Relaxed structures: Fm-3m NbN(100) on P-4m2 InGaAs2(100) [zincblende (110)]

8 cells of NbN(100) on 3 of InGaAs2(100), with [011] along [001]; the film is strained by −0.6% and −4.8% in the plane and +1.2% along its normal. The learned potential PET-MAD placed the film on the substrate, for up to three pairs of terminations. DFT then relaxed up to 6 Å on each side of the interface, with the rest of the substrate held and the rest of the film rigid, and the same atoms of each slab alone.

The interface (36 As, 18 Ga, 18 In, 48 N and 48 Nb atoms), relaxed in r2SCAN+rVV10:
168
Lattice="0 5.929 0 -12.3861 0 0 0 0 50.4" pbc="T T F"
As -8.261 1.472 6.635
As -4.133 1.472 6.635
As -0.004 1.472 6.635
Ga -10.325 2.571 7.404
Ga -6.197 2.571 7.404
Ga -2.068 2.571 7.404
In -8.256 0.029 8.87
In -4.128 0.029 8.87
In 0.001 0.029 8.87
As -10.323 4.346 9.064
As -6.194 4.346 9.064
As -2.065 4.346 9.064
As -12.384 1.565 11.04
As -8.255 1.565 11.04
As -4.127 1.565 11.04
Ga -10.32 2.944 11.106
Ga -6.191 2.944 11.106
Ga -2.063 2.944 11.106
In -8.257 0 13.142
In -4.129 0 13.142
In 0 0 13.142
As -10.322 4.327 13.142
As -6.193 4.327 13.142
As -2.064 4.327 13.142
As -8.257 1.602 15.206
As -4.129 1.602 15.206
As 0 1.602 15.206
Ga -10.322 2.965 15.206
Ga -6.193 2.965 15.206
Ga -2.064 2.965 15.206
In -8.257 0 17.27
In -4.129 0 17.27
In 0 0 17.27
As -10.322 4.327 17.27
As -6.193 4.327 17.27
As -2.064 4.327 17.27
As -8.257 1.602 19.335
As -4.129 1.602 19.335
As 0 1.602 19.335
Ga -10.322 2.965 19.335
Ga -6.193 2.965 19.335
Ga -2.064 2.965 19.335
In -8.257 0 21.399
In -4.129 0 21.399
In 0 0 21.399
As -10.322 4.327 21.399
As -6.193 4.327 21.399
As -2.064 4.327 21.399
As -8.257 1.602 23.463
As -4.129 1.602 23.463
As 0 1.602 23.463
Ga -10.322 2.965 23.463
Ga -6.193 2.965 23.463
Ga -2.064 2.965 23.463
In -8.261 0.008 25.53
As -10.328 4.329 25.526
As -6.192 4.33 25.522
As -2.064 4.311 25.54
In -4.119 5.913 25.518
In -0.01 5.918 25.521
As -4.106 1.57 27.581
As -0.025 1.568 27.59
As -8.264 1.71 27.571
Ga -10.395 2.974 27.598
Ga -6.129 2.966 27.586
Ga -2.065 2.955 27.624
In -8.269 5.65 29.173
As -6.108 4.346 29.627
In -3.964 0.075 29.727
In -0.168 0.089 29.75
As -10.423 4.342 29.657
As -2.061 4.08 29.798
N -8.269 2.262 31.884
N -5.186 2.278 32.106
N -8.266 5.246 32.129
N -11.355 2.278 32.179
N -2.086 2.194 32.25
Nb -9.82 3.717 32.285
Nb -6.708 3.721 32.254
Nb -9.783 0.816 32.425
Nb -6.752 0.823 32.39
Nb -3.686 0.866 32.484
Nb -0.483 0.864 32.503
Nb -3.562 3.691 32.479
Nb -0.614 3.689 32.492
N -5.164 5.226 32.476
N -11.384 5.221 32.553
N -2.083 5.267 32.636
Nb -8.272 2.282 34.256
Nb -5.171 2.277 34.401
Nb -8.292 5.208 34.368
Nb -11.378 2.275 34.453
Nb -2.087 2.295 34.525
N -9.82 0.793 34.616
N -6.729 0.783 34.557
N -9.839 3.752 34.621
N -6.719 3.766 34.581
Nb -5.159 5.237 34.575
Nb -2.041 5.236 34.731
Nb -11.399 5.256 34.66
N -3.613 0.785 34.776
N -0.549 0.819 34.779
N -0.514 3.733 34.752
N -3.633 3.76 34.75
N -8.247 2.266 36.341
N -8.262 5.231 36.748
N -5.294 2.262 36.755
N -11.381 2.269 36.888
N -1.977 2.275 36.889
N -11.159 5.232 36.903
N -5.258 5.232 36.931
Nb -0.494 0.647 37.005
Nb -9.695 0.887 37.038
Nb -6.841 0.862 37.042
Nb -3.681 0.913 37.033
Nb -3.688 3.627 37.038
Nb -9.695 3.651 37.035
Nb -6.833 3.674 37.037
Nb -0.492 3.888 37.011
N -2.234 5.231 36.962
N -9.821 0.789 39.164
N -6.725 0.789 39.164
N -3.628 0.789 39.164
N -0.532 0.789 39.164
Nb -11.37 2.271 39.164
Nb -8.273 2.271 39.164
Nb -5.176 2.271 39.164
Nb -2.08 2.271 39.164
N -9.821 3.753 39.164
N -6.725 3.753 39.164
N -3.628 3.753 39.164
N -0.532 3.753 39.164
Nb -11.37 5.236 39.164
Nb -8.273 5.236 39.164
Nb -5.176 5.236 39.164
Nb -2.08 5.236 39.164
N -11.369 2.269 41.343
N -8.272 2.269 41.343
N -5.176 2.269 41.343
N -2.079 2.269 41.343
N -11.369 5.234 41.343
N -8.272 5.234 41.343
N -5.176 5.234 41.343
N -2.079 5.234 41.343
Nb -9.821 0.787 41.565
Nb -6.725 0.787 41.565
Nb -3.628 0.787 41.565
Nb -0.532 0.787 41.565
Nb -9.821 3.752 41.565
Nb -6.725 3.752 41.565
Nb -3.628 3.752 41.565
Nb -0.532 3.752 41.565
Nb -11.365 2.265 43.501
Nb -8.268 2.265 43.501
Nb -5.171 2.265 43.501
Nb -2.075 2.265 43.501
Nb -11.365 5.23 43.501
Nb -8.268 5.23 43.501
Nb -5.171 5.23 43.501
Nb -2.075 5.23 43.501
N -9.815 0.785 43.799
N -6.718 0.785 43.799
N -3.622 0.785 43.799
N -0.525 0.785 43.799
N -9.815 3.749 43.799
N -6.718 3.749 43.799
N -3.622 3.749 43.799
N -0.525 3.749 43.799

The strained slab of Fm-3m NbN(100) alone (48 N and 48 Nb atoms), relaxed in r2SCAN+rVV10:
96
Lattice="0 5.929 0 -12.3861 0 0 0 0 25.6" pbc="T T F"
N -11.365 2.36 6.963
N -8.268 2.359 6.962
N -5.172 2.36 6.963
N -2.075 2.36 6.963
N -11.364 5.324 6.963
N -8.269 5.324 6.962
N -5.171 5.324 6.963
N -2.075 5.324 6.964
Nb -9.815 0.876 7.321
Nb -6.721 0.878 7.321
Nb -3.623 0.876 7.322
Nb -0.528 0.878 7.322
Nb -9.817 3.843 7.321
Nb -6.72 3.841 7.321
Nb -3.625 3.843 7.322
Nb -0.526 3.841 7.322
Nb -11.391 2.363 9.277
Nb -8.242 2.356 9.276
Nb -5.197 2.363 9.276
Nb -2.049 2.356 9.277
Nb -11.339 5.32 9.277
Nb -8.294 5.328 9.276
Nb -5.145 5.32 9.277
Nb -2.101 5.328 9.277
N -9.82 0.9 9.478
N -6.716 0.855 9.478
N -3.627 0.9 9.479
N -0.523 0.854 9.479
N -9.813 3.819 9.478
N -3.619 3.819 9.479
N -6.723 3.865 9.478
N -0.531 3.865 9.479
N -11.441 2.366 11.564
N -8.193 2.354 11.563
N -5.249 2.366 11.563
N -1.998 2.354 11.565
N -11.288 5.318 11.564
N -8.344 5.33 11.562
N -5.096 5.318 11.564
N -2.152 5.33 11.564
Nb -6.713 0.795 11.799
Nb -0.52 0.794 11.799
Nb -9.824 0.96 11.799
Nb -3.632 0.961 11.799
Nb -9.809 3.76 11.799
Nb -3.617 3.759 11.799
Nb -6.728 3.924 11.799
Nb -0.535 3.926 11.799
N -9.813 0.876 13.914
N -6.716 0.876 13.914
N -3.62 0.876 13.914
N -0.523 0.876 13.914
Nb -11.361 2.358 13.914
Nb -8.265 2.358 13.914
Nb -5.168 2.358 13.914
Nb -2.071 2.358 13.914
N -9.813 3.841 13.914
N -6.716 3.841 13.914
N -3.62 3.841 13.914
N -0.523 3.841 13.914
Nb -11.361 5.323 13.914
Nb -8.265 5.323 13.914
Nb -5.168 5.323 13.914
Nb -2.071 5.323 13.914
N -11.36 2.356 16.093
N -8.264 2.356 16.093
N -5.167 2.356 16.093
N -2.071 2.356 16.093
N -11.36 5.321 16.093
N -8.264 5.321 16.093
N -5.167 5.321 16.093
N -2.071 5.321 16.093
Nb -9.813 0.874 16.315
Nb -6.716 0.874 16.315
Nb -3.62 0.874 16.315
Nb -0.523 0.874 16.315
Nb -9.813 3.839 16.315
Nb -6.716 3.839 16.315
Nb -3.62 3.839 16.315
Nb -0.523 3.839 16.315
Nb -11.356 2.352 18.251
Nb -8.26 2.352 18.251
Nb -5.163 2.352 18.251
Nb -2.067 2.352 18.251
Nb -11.356 5.317 18.251
Nb -8.26 5.317 18.251
Nb -5.163 5.317 18.251
Nb -2.067 5.317 18.251
N -9.807 0.872 18.549
N -6.71 0.872 18.549
N -3.614 0.872 18.549
N -0.517 0.872 18.549
N -9.807 3.836 18.549
N -6.71 3.836 18.549
N -3.614 3.836 18.549
N -0.517 3.836 18.549

The interface (36 As, 18 Ga, 18 In, 48 N and 48 Nb atoms), relaxed in r2SCAN+rVV10:
168
Lattice="0 5.929 0 -12.3861 0 0 0 0 50.4" pbc="T T F"
As -10.328 4.101 6.713
As -6.199 4.101 6.713
As -2.07 4.101 6.713
In -8.263 5.509 7.351
In -4.135 5.509 7.351
In -0.006 5.509 7.351
Ga -10.32 2.978 8.913
Ga -6.192 2.978 8.913
Ga -2.063 2.978 8.913
As -8.257 1.605 8.959
As -4.128 1.605 8.959
As 0 1.605 8.959
As -10.321 4.307 11.028
As -6.193 4.307 11.028
As -2.064 4.307 11.028
In -8.256 5.923 11.051
In -4.128 5.923 11.051
In 0.001 5.923 11.051
As -8.257 1.602 13.101
As -4.129 1.602 13.101
As 0 1.602 13.101
Ga -10.322 2.965 13.101
Ga -6.193 2.965 13.101
Ga -2.064 2.965 13.101
In -8.257 0 15.165
In -4.129 0 15.165
In 0 0 15.165
As -10.322 4.327 15.165
As -6.193 4.327 15.165
As -2.064 4.327 15.165
As -8.257 1.602 17.229
As -4.129 1.602 17.229
As 0 1.602 17.229
Ga -10.322 2.965 17.229
Ga -6.193 2.965 17.229
Ga -2.064 2.965 17.229
In -8.257 0 19.294
In -4.129 0 19.294
In 0 0 19.294
As -10.322 4.327 19.294
As -6.193 4.327 19.294
As -2.064 4.327 19.294
As -8.257 1.602 21.358
As -4.129 1.602 21.358
As 0 1.602 21.358
Ga -10.322 2.965 21.358
Ga -6.193 2.965 21.358
Ga -2.064 2.965 21.358
In -8.257 0 23.422
In -4.129 0 23.422
In 0 0 23.422
As -10.322 4.327 23.422
As -6.193 4.327 23.422
As -2.064 4.327 23.422
Ga -2.062 2.942 25.439
As -12.38 1.581 25.521
As -8.257 1.581 25.523
As -4.131 1.584 25.517
Ga -10.324 2.952 25.471
Ga -6.188 2.951 25.467
As -2.065 4.458 27.408
As -6.196 4.27 27.536
In -12.302 0.018 27.641
In -4.207 0.029 27.64
As -10.307 4.261 27.55
In -8.253 5.862 27.578
Ga -2.071 2.74 29.052
As -8.241 1.358 29.725
As -4.117 1.694 29.736
As -0.02 1.697 29.725
Ga -10.156 3.065 29.717
Ga -6.349 3.071 29.694
N -11.381 5.32 31.938
N -5.213 5.337 31.945
N -2.096 5.324 31.904
N -8.295 5.202 31.981
Nb -0.508 0.799 32.241
Nb -9.747 0.791 32.317
Nb -6.861 0.793 32.262
Nb -3.68 0.805 32.272
Nb -9.897 3.905 32.302
Nb -6.679 3.901 32.28
Nb -0.568 3.894 32.345
N -2.098 2.348 32.429
Nb -3.642 3.902 32.374
N -11.379 2.345 32.513
N -5.208 2.344 32.506
N -8.296 2.378 32.535
Nb -11.377 5.324 34.268
Nb -8.304 5.347 34.28
Nb -5.18 5.311 34.271
Nb -2.118 5.321 34.252
N -6.729 0.847 34.477
N -0.553 0.84 34.478
N -6.761 3.87 34.524
N -0.558 3.868 34.469
N -9.851 0.886 34.563
N -3.655 0.874 34.555
Nb -2.062 2.338 34.602
Nb -5.25 2.364 34.645
N -9.835 3.837 34.593
N -3.644 3.823 34.55
Nb -11.432 2.36 34.651
Nb -8.25 2.354 34.665
N -11.514 5.317 36.615
N -8.173 5.315 36.63
N -5.31 5.318 36.623
N -1.98 5.313 36.586
Nb -6.746 0.993 36.757
Nb -0.558 0.995 36.752
N -11.232 2.349 36.827
N -5.03 2.346 36.815
N -8.456 2.355 36.828
N -2.261 2.355 36.787
Nb -6.738 3.701 36.761
Nb -0.554 3.712 36.76
Nb -9.844 0.699 36.862
Nb -3.636 0.701 36.861
Nb -9.847 4.005 36.858
Nb -3.641 4 36.863
N -9.843 0.873 38.963
N -6.747 0.873 38.963
N -3.65 0.873 38.963
N -0.554 0.873 38.963
Nb -11.392 2.355 38.963
Nb -8.295 2.355 38.963
Nb -5.199 2.355 38.963
Nb -2.102 2.355 38.963
N -9.843 3.838 38.963
N -6.747 3.838 38.963
N -3.65 3.838 38.963
N -0.554 3.838 38.963
Nb -11.392 5.32 38.963
Nb -8.295 5.32 38.963
Nb -5.199 5.32 38.963
Nb -2.102 5.32 38.963
N -11.391 2.353 41.142
N -8.294 2.353 41.142
N -5.198 2.353 41.142
N -2.101 2.353 41.142
N -11.391 5.318 41.142
N -8.294 5.318 41.142
N -5.198 5.318 41.142
N -2.101 5.318 41.142
Nb -9.843 0.871 41.363
Nb -6.747 0.871 41.363
Nb -3.65 0.871 41.363
Nb -0.554 0.871 41.363
Nb -9.843 3.836 41.363
Nb -6.747 3.836 41.363
Nb -3.65 3.836 41.363
Nb -0.554 3.836 41.363
Nb -11.387 2.349 43.3
Nb -8.29 2.349 43.3
Nb -5.194 2.349 43.3
Nb -2.097 2.349 43.3
Nb -11.387 5.314 43.3
Nb -8.29 5.314 43.3
Nb -5.194 5.314 43.3
Nb -2.097 5.314 43.3
N -9.837 0.869 43.598
N -6.74 0.869 43.598
N -3.644 0.869 43.598
N -0.548 0.869 43.598
N -9.837 3.833 43.598
N -6.74 3.833 43.598
N -3.644 3.833 43.598
N -0.548 3.833 43.598
